Relaxed structures from a DFT study of BHOC(CH3)(CHC(CH3)(O)) adsorbed on Ir(211)

They can include metastable forms and reference structures, such as a clean host or a free molecule. Learned potentials proposed many of the starting structures, and made any amorphous part.

A slab (BC5H8Ir72O2), relaxed in rev-vdW-DF2 with the first 36 atoms held:
88
Lattice="10.5678 0 0 -2.1136 10.3543 0 0 0 27.5" pbc="T T F"
Ir 9.511 0.863 6
Ir 7.397 2.589 6
Ir 5.284 4.314 6
Ir 3.17 6.04 6
Ir 1.057 7.766 6
Ir -1.057 9.492 6
Ir 3.523 0 6.788
Ir 1.409 1.726 6.788
Ir -0.705 3.451 6.788
Ir 7.75 5.177 6.788
Ir 5.636 6.903 6.788
Ir 3.523 8.629 6.788
Ir 5.988 0.863 7.575
Ir 3.875 2.589 7.575
Ir 1.761 4.314 7.575
Ir -0.352 6.04 7.575
Ir 8.102 7.766 7.575
Ir 5.988 9.492 7.575
Ir 0 0 8.363
Ir 8.454 1.726 8.363
Ir 6.341 3.451 8.363
Ir 4.227 5.177 8.363
Ir 2.114 6.903 8.363
Ir 0 8.629 8.363
Ir 2.466 0.863 9.151
Ir 0.352 2.589 9.151
Ir 8.806 4.314 9.151
Ir 6.693 6.04 9.151
Ir 4.579 7.766 9.151
Ir 2.466 9.492 9.151
Ir 7.045 0 9.938
Ir 4.932 1.726 9.938
Ir 2.818 3.451 9.938
Ir 0.705 5.177 9.938
Ir -1.409 6.903 9.938
Ir 7.045 8.629 9.938
Ir 9.494 0.845 10.719
Ir 7.382 2.565 10.718
Ir 5.268 4.294 10.716
Ir 3.154 6.02 10.716
Ir 1.042 7.749 10.718
Ir -1.074 9.476 10.715
Ir 1.391 1.706 11.457
Ir 9.849 3.43 11.46
Ir 7.731 5.147 11.457
Ir 5.619 6.882 11.451
Ir 3.5 8.606 11.453
Ir 1.388 10.337 11.458
Ir 5.973 0.883 12.293
Ir 3.877 2.594 12.302
Ir 1.79 4.309 12.279
Ir -0.342 6.053 12.253
Ir 8.11 7.771 12.253
Ir 5.983 9.506 12.254
Ir 8.451 1.732 13.142
Ir 6.332 3.45 13.13
Ir 4.239 5.186 13.111
Ir -0.002 8.627 13.14
Ir 8.453 10.353 13.149
Ir 2.115 6.903 13.156
Ir 2.436 0.827 13.766
Ir 0.324 2.572 13.78
Ir 8.775 4.303 13.784
Ir 6.685 6.032 13.769
Ir 4.572 7.749 13.77
Ir 2.458 9.464 13.771
Ir 4.898 1.642 14.547
Ir 0.625 5.102 14.502
Ir 9.084 6.842 14.499
Ir 6.981 8.557 14.499
Ir 4.896 10.258 14.502
Ir 2.785 3.44 14.574
B 1.567 6.015 16.104
H 5.183 5.462 16.201
C 3.368 4.343 16.408
H 5.456 3.725 16.479
O 4.467 1.448 16.575
H 1.114 7.022 16.595
C 2.688 3.065 16.694
C 4.818 4.576 16.741
O 2.644 5.491 16.772
C 3.409 1.884 17.125
H 1.689 3.166 17.13
H 4.898 4.781 17.823
H 1.957 0.559 17.906
C 2.861 1.084 18.265
H 3.59 0.335 18.593
H 2.554 1.727 19.101

A slab (BC5H8Ir72O2), relaxed in rev-vdW-DF2 with the first 36 atoms held:
88
Lattice="10.5678 0 0 -2.1136 10.3543 0 0 0 27.5" pbc="T T F"
Ir 9.511 0.863 6
Ir 7.397 2.589 6
Ir 5.284 4.314 6
Ir 3.17 6.04 6
Ir 1.057 7.766 6
Ir -1.057 9.492 6
Ir 3.523 0 6.788
Ir 1.409 1.726 6.788
Ir -0.705 3.451 6.788
Ir 7.75 5.177 6.788
Ir 5.636 6.903 6.788
Ir 3.523 8.629 6.788
Ir 5.988 0.863 7.575
Ir 3.875 2.589 7.575
Ir 1.761 4.314 7.575
Ir -0.352 6.04 7.575
Ir 8.102 7.766 7.575
Ir 5.988 9.492 7.575
Ir 0 0 8.363
Ir 8.454 1.726 8.363
Ir 6.341 3.451 8.363
Ir 4.227 5.177 8.363
Ir 2.114 6.903 8.363
Ir 0 8.629 8.363
Ir 2.466 0.863 9.151
Ir 0.352 2.589 9.151
Ir 8.806 4.314 9.151
Ir 6.693 6.04 9.151
Ir 4.579 7.766 9.151
Ir 2.466 9.492 9.151
Ir 7.045 0 9.938
Ir 4.932 1.726 9.938
Ir 2.818 3.451 9.938
Ir 0.705 5.177 9.938
Ir -1.409 6.903 9.938
Ir 7.045 8.629 9.938
Ir 9.495 0.848 10.712
Ir 7.381 2.569 10.719
Ir 5.27 4.292 10.714
Ir 3.158 6.018 10.713
Ir 1.041 7.746 10.711
Ir -1.075 9.471 10.715
Ir 5.624 6.88 11.448
Ir 3.502 8.606 11.448
Ir 1.389 1.704 11.452
Ir 9.847 3.434 11.456
Ir 7.736 5.153 11.465
Ir 1.374 10.316 11.466
Ir 6.004 9.496 12.25
Ir 5.992 0.867 12.252
Ir 3.872 2.597 12.259
Ir 1.742 4.336 12.285
Ir -0.349 6.051 12.293
Ir 8.13 7.761 12.29
Ir 8.463 1.719 13.15
Ir 6.345 3.455 13.143
Ir 4.22 5.176 13.133
Ir 2.126 6.911 13.093
Ir -2.105 10.349 13.126
Ir 0.019 8.622 13.265
Ir 2.452 0.858 13.779
Ir 0.344 2.558 13.778
Ir 8.795 4.272 13.766
Ir 6.642 6.027 13.769
Ir 4.568 7.755 13.769
Ir 2.482 9.489 13.774
Ir 4.877 1.661 14.501
Ir 2.783 3.361 14.498
Ir 9.076 6.868 14.545
Ir 6.952 8.581 14.496
Ir 4.88 10.286 14.5
Ir 0.725 5.156 14.573
B -0.14 8.27 15.548
H 3.338 6.879 16.131
H -0.576 9.273 16.063
C 1.265 6.316 16.289
O 0.81 7.625 16.345
O 8.785 6.242 16.55
C 0.376 5.215 16.707
H 3.082 5.228 16.759
C 2.693 6.257 16.772
C -0.997 5.423 17.107
H 0.875 4.4 17.238
H 2.741 6.657 17.8
H 8.96 3.563 17.913
C 9.016 4.616 18.24
H 8.01 4.961 18.5
H -0.889 4.649 19.116

A slab (BC5H8Ir72O2), relaxed in rev-vdW-DF2 with the first 36 atoms held:
88
Lattice="10.5678 0 0 -2.1136 10.3543 0 0 0 27.5" pbc="T T F"
Ir 9.511 0.863 6
Ir 7.397 2.589 6
Ir 5.284 4.314 6
Ir 3.17 6.04 6
Ir 1.057 7.766 6
Ir -1.057 9.492 6
Ir 3.523 0 6.788
Ir 1.409 1.726 6.788
Ir -0.705 3.451 6.788
Ir 7.75 5.177 6.788
Ir 5.636 6.903 6.788
Ir 3.523 8.629 6.788
Ir 5.988 0.863 7.575
Ir 3.875 2.589 7.575
Ir 1.761 4.314 7.575
Ir -0.352 6.04 7.575
Ir 8.102 7.766 7.575
Ir 5.988 9.492 7.575
Ir 0 0 8.363
Ir 8.454 1.726 8.363
Ir 6.341 3.451 8.363
Ir 4.227 5.177 8.363
Ir 2.114 6.903 8.363
Ir 0 8.629 8.363
Ir 2.466 0.863 9.151
Ir 0.352 2.589 9.151
Ir 8.806 4.314 9.151
Ir 6.693 6.04 9.151
Ir 4.579 7.766 9.151
Ir 2.466 9.492 9.151
Ir 7.045 0 9.938
Ir 4.932 1.726 9.938
Ir 2.818 3.451 9.938
Ir 0.705 5.177 9.938
Ir -1.409 6.903 9.938
Ir 7.045 8.629 9.938
Ir 9.497 0.844 10.718
Ir 7.383 2.572 10.72
Ir 5.268 4.292 10.725
Ir 3.155 6.015 10.714
Ir 1.036 7.747 10.713
Ir -1.073 9.475 10.716
Ir 1.395 1.702 11.465
Ir 9.849 3.428 11.456
Ir 7.734 5.153 11.453
Ir 5.621 6.883 11.453
Ir 3.497 8.605 11.461
Ir 1.393 10.34 11.459
Ir 6.006 0.872 12.245
Ir 3.864 2.614 12.296
Ir 1.764 4.315 12.289
Ir -0.328 6.031 12.285
Ir 8.115 7.769 12.253
Ir 5.986 9.507 12.26
Ir 8.451 1.731 13.145
Ir 4.236 5.186 13.12
Ir 2.119 6.906 13.102
Ir 0.001 8.627 13.135
Ir -0.001 0.006 13.15
Ir 6.342 3.448 13.15
Ir 2.45 0.826 13.778
Ir 0.334 2.577 13.774
Ir 8.79 4.301 13.776
Ir 6.674 6.031 13.773
Ir 4.575 7.754 13.776
Ir 2.46 9.471 13.774
Ir 4.865 1.615 14.541
Ir 0.629 5.14 14.545
Ir 9.069 6.843 14.496
Ir 6.989 8.553 14.5
Ir 4.885 10.273 14.498
Ir 2.803 3.403 14.599
O 1.307 5.787 16.386
C 3.245 4.366 16.462
H 3.852 7.22 16.548
B 4.663 1.569 16.579
C 2.682 3.026 16.707
H 4.319 4.44 16.66
C 2.525 5.599 16.713
H 0.983 1.765 17.022
H 0.583 3.501 17.015
H 5.452 0.98 17.282
O 3.617 2.14 17.258
C 1.333 2.765 17.32
C 3.242 6.741 17.345
H 2.533 7.489 17.717
H 3.936 6.414 18.132
H 1.433 2.777 18.419
